Relaxed point defects in Li3NbO4 (I-43m)

Each is one defect in a periodic cell, named by the atoms that it adds and removes. Nearby atoms may have rearranged, and its site needn't be the most stable one. Unless it was free, the lattice is the bulk crystal's, which may come from another functional.

One O vacancy (Li48Nb16O63), relaxed in r2SCAN:
127
Lattice="8.3969 8.3969 0 0 -8.3969 8.3969 8.3969 0 -8.3969" pbc="T T T"
Li 11.573 3.176 -7.515
Li 13.603 5.206 -7.508
Nb 9.57 1.173 -7.224
Nb 15.603 7.207 -7.23
O 7.356 -1.041 -5.366
O 9.42 1.023 -5.359
Nb 13.767 3.006 -5.391
Nb 11.403 5.37 -5.391
Li 11.573 0.882 -5.221
Li 9.278 3.176 -5.221
O 11.634 3.237 -5.16
O 13.538 5.141 -5.162
Li 15.895 5.197 -5.234
Li 13.594 7.499 -5.234
Li 9.41 -1.025 -5.107
Li 7.372 1.013 -5.107
Li 7.371 -1.026 -3.42
Li 9.397 1 -3.307
O 13.538 3.235 -3.255
O 11.632 5.141 -3.255
O 7.234 -3.173 -3.173
Li 9.269 -3.178 -3.178
O 5.224 -1.163 -3.173
Li 11.581 -0.901 -3.169
Li 5.219 0.872 -3.178
Li 13.603 0.889 -3.191
O 11.551 1.141 -3.174
Li 7.496 3.184 -3.169
O 9.538 3.154 -3.174
Li 15.895 3.163 -3.2
Li 9.286 5.206 -3.191
Li 11.56 7.499 -3.2
O 9.369 -1.044 -3.04
O 7.353 0.972 -3.04
Nb 11.403 3.006 -3.026
Nb 13.765 5.368 -3.029
O 5.224 -3.173 -1.163
Nb 9.554 -1.178 -1.178
Nb 7.219 1.157 -1.178
Nb 15.603 1.167 -1.19
O 11.556 3.159 -1.162
Nb 9.563 7.207 -1.19
O 7.356 -5.366 -1.041
Li 9.41 -5.107 -1.025
Li 7.371 -3.42 -1.026
O 9.369 -3.04 -1.044
O 3.03 -1.041 -1.041
Li 4.977 -1.026 -1.026
O 11.438 -1.013 -1.013
Li 13.464 -1.015 -1.015
Li 3.29 1.013 -1.025
O 5.357 0.972 -1.044
O 9.355 0.958 -0.956
Li 11.682 1.004 -1.015
O 13.739 1.028 -1.039
O 7.384 3.042 -1.013
Li 9.401 3.285 -1.015
Li 7.381 5.067 -1.015
O 9.425 5.342 -1.039
Li 11.581 -3.169 -0.901
Li 5.228 3.184 -0.901
Li 13.594 3.163 -0.898
Li 11.56 5.197 -0.898
O 7.437 -7.452 0.945
Li 5.219 -3.178 0.872
O 0.945 -0.96 0.945
Li 11.57 3.173 0.891
O 9.42 -5.359 1.023
Li 7.372 -5.107 1.013
Li 9.397 -3.307 1
O 7.353 -3.04 0.972
Li 3.29 -1.025 1.013
O 5.357 -1.044 0.972
O 9.355 -0.956 0.958
Li 11.682 -1.015 1.004
O 13.739 -1.039 1.028
O 3.038 1.023 1.023
Li 5.09 1 1
O 7.441 0.958 0.958
O 11.441 1.037 1.037
Li 13.477 1.012 1.012
O 9.434 3.044 1.037
Li 7.382 3.285 1.004
Li 9.409 5.08 1.012
O 7.358 5.342 1.028
O 5.229 -5.234 1.15
O 3.163 -3.168 1.15
O 11.551 -3.174 1.141
O 5.222 3.154 1.141
Nb 7.219 -1.178 1.157
Nb 9.573 1.176 1.176
Nb 5.376 -5.382 3.015
Nb 3.015 -3.021 3.015
O 7.384 -1.013 3.042
O 9.434 1.037 3.044
O 5.229 -7.247 3.163
O 3.247 -5.15 3.247
O 7.241 -5.235 3.162
O 1.15 -3.168 3.163
O 5.152 -3.245 3.244
Li 7.496 -3.169 3.184
O 9.538 -3.174 3.154
O 3.162 -1.156 3.162
O 11.556 -1.162 3.159
Li 5.228 -0.901 3.184
Li 11.57 0.891 3.173
O 5.222 1.141 3.154
O 7.235 3.159 3.159
Li 9.288 3.173 3.173
Li 9.401 -1.015 3.285
Li 7.382 1.004 3.285
Li 7.381 -1.015 5.067
Li 9.409 1.012 5.08
O 3.163 -7.247 5.229
O 1.15 -5.234 5.229
O 5.152 -5.153 5.152
O 3.244 -3.245 5.152
O 7.243 -3.169 5.228
O 5.228 -1.154 5.228
O 9.425 -1.039 5.342
O 7.358 1.028 5.342
Nb 3.015 -5.382 5.376
Nb 5.378 -3.019 5.378
O 3.162 -5.235 7.241
O 5.228 -3.169 7.243
O 0.945 -7.452 7.437
O 7.437 -0.96 7.437
